Crystal record: K3RbMgAs2 (R3m)

This crystal was built from Rb4BeP2 (R-3m; itself a constructed crystal) by replacing 75% of the Rb by K in an ordered pattern, then replacing P by As, then replacing Be by Mg.

How was it computed?
r2SCAN: meta-GGA DFT (our DFT code), gave the structure
HSE06: hybrid DFT (VASP), at the r2SCAN geometry
PBEsol: plane-wave DFT (our DFT code), relaxed for itself

Computing times, on virtual CPUs of a shared AMD EPYC server
Method | k-points | One run
r2SCAN (our DFT code) | 5×5×5 | 64 s on 1 CPU
PBEsol (our DFT code) | 5×5×5 | 36 s on 1 CPU
MN15-L (VASP) | 5×5×5 | not given
PBEsol0 (our DFT code) | 3×3×3 | 71 s on 1 CPU
HSE06 (VASP) | 3×3×3 | not given
One run is the wall time to compute the 7-atom cell from scratch, at fixed geometry with those k-points, plus any analysis of its bands, orbitals and charges, which differs between methods.

Where are the atoms?
data_K3RbMgAs2
_symmetry_space_group_name_H-M 'R3m'
_symmetry_Int_Tables_number 160
_cell_length_a 5.936
_cell_length_b 5.936
_cell_length_c 27.601
_cell_angle_alpha 90
_cell_angle_beta 90
_cell_angle_gamma 120
loop_
_atom_site_label
_atom_site_fract_x
_atom_site_fract_y
_atom_site_fract_z
Mg1 0 0 0.0012
As1 0 0 0.9122
As2 0 0 0.0903
K1 0 0 0.7918
K2 0 0 0.2094
K3 0 0 0.6002
Rb1 0 0 0.3948

What does the calculation predict?
Band gap (eV): r2SCAN gives 0.69, HSE06 gives 0.93, PBEsol gives 0.35
Formation energy (eV/atom): r2SCAN gives −0.544, PBEsol gives −0.380
Volume per atom (Å³): r2SCAN gives 40.10, PBEsol gives 39.01
Bulk modulus (GPa): PBEsol gives 15
Harmonic-mean electron mass (m_e): r2SCAN gives 0.225, PBEsol gives 0.182
Harmonic-mean hole mass (m_e): r2SCAN gives 2.03, PBEsol gives 1.91

In r2SCAN the gap is indirect; the valence edge is mainly As p; the conduction edge is mainly K s and Rb s. The hybrid PBEsol0 in our DFT code disagrees on the band gap, giving 1.48 eV.

What is known of its stability?
At 0 K, r2SCAN finds no imaginary vibration at the zone centre.